Relaxed surfaces of Eu2Pd6Si (R-3m)

Miller indices refer to the conventional cell with roughly a = 5.9 Å, c = 16.4 Å. A slab's termination, or an adsorbate's site, needn't be the most stable one. Unless it was free, the lattice is the bulk crystal's, which may come from another functional.

A (0001) slab (4 Eu, 12 Pd and 2 Si atoms, net moment 27.1 μB), relaxed in RPBE:
18
Lattice="5.993 0 0 -2.9965 5.1901 0 0 0 24.2619" pbc="T T F"
Pd 0 1.782 7.737
Pd -1.453 4.299 7.737
Pd 1.453 4.299 7.737
Eu 2.997 1.73 8.299
Si 0 0 9.317
Eu 0 3.46 10.425
Pd 1.514 0.874 10.997
Pd 4.479 0.874 10.997
Pd 2.997 3.442 10.997
Pd 2.997 0.018 13.265
Pd 1.514 2.586 13.265
Pd 4.479 2.586 13.265
Eu 0 0 13.837
Si 0 3.46 14.945
Eu 2.997 1.73 15.963
Pd 0 1.678 16.525
Pd -1.544 4.351 16.525
Pd 1.544 4.351 16.525

A (0001) slab with O added as an adsorbate (4 Eu, 1 O, 12 Pd and 2 Si atoms, net moment 27 μB), relaxed in RPBE with the first 9 atoms held:
19
Lattice="5.993 0 0 -2.9965 5.1901 0 0 0 24.2619" pbc="T T F"
Pd 0 1.782 6.487
Pd -1.453 4.299 6.487
Pd 1.453 4.299 6.487
Eu 2.997 1.73 7.049
Si 0 0 8.067
Eu 0 3.46 9.175
Pd 1.514 0.874 9.747
Pd 4.479 0.874 9.747
Pd 2.997 3.442 9.747
Pd 2.997 0.009 12.014
Pd 1.506 2.59 12.014
Pd 4.487 2.59 12.014
Eu 0 0 12.647
Si 0 3.46 13.704
Eu 2.997 1.73 14.69
O 0 0 14.927
Pd 0 1.939 15.533
Pd -1.317 4.22 15.533
Pd 1.317 4.22 15.533

A (0001) slab with O added as an adsorbate (4 Eu, 1 O, 12 Pd and 2 Si atoms, net moment 26.9 μB), relaxed in RPBE with the first 9 atoms held:
19
Lattice="5.993 0 0 -2.9965 5.1901 0 0 0 24.2619" pbc="T T F"
Pd 0 1.782 6.487
Pd -1.453 4.299 6.487
Pd 1.453 4.299 6.487
Eu 2.997 1.73 7.049
Si 0 0 8.067
Eu 0 3.46 9.175
Pd 1.514 0.874 9.747
Pd 4.479 0.874 9.747
Pd 2.997 3.442 9.747
Pd 2.997 0.03 11.996
Pd 1.506 2.588 12.009
Pd 4.487 2.588 12.009
Eu 2.997 5.176 12.632
Si 0 3.496 13.682
Eu 2.997 1.787 14.766
Pd 0 1.648 15.224
Pd -1.362 4.341 15.414
Pd 1.362 4.341 15.414
O 2.997 3.446 16.252

A (0001) slab with CO added as an adsorbate (1 C, 4 Eu, 1 O, 12 Pd and 2 Si atoms, net moment 27.2 μB), relaxed in RPBE with the first 9 atoms held:
20
Lattice="5.993 0 0 -2.9965 5.1901 0 0 0 24.2619" pbc="T T F"
Pd 0 1.782 6.487
Pd -1.453 4.299 6.487
Pd 1.453 4.299 6.487
Eu 2.997 1.73 7.049
Si 0 0 8.067
Eu 0 3.46 9.175
Pd 1.514 0.874 9.747
Pd 4.479 0.874 9.747
Pd 2.997 3.442 9.747
Pd 2.999 0.021 12.01
Pd 1.522 2.577 12.013
Pd 4.472 2.574 12.011
Eu -2.992 5.182 12.56
Si -0.002 3.454 13.675
Eu 2.998 1.719 14.662
Pd 0.003 1.645 15.373
Pd -1.549 4.344 15.405
Pd 1.566 4.352 15.373
C 2.988 5.186 16.748
O 2.99 5.186 17.931
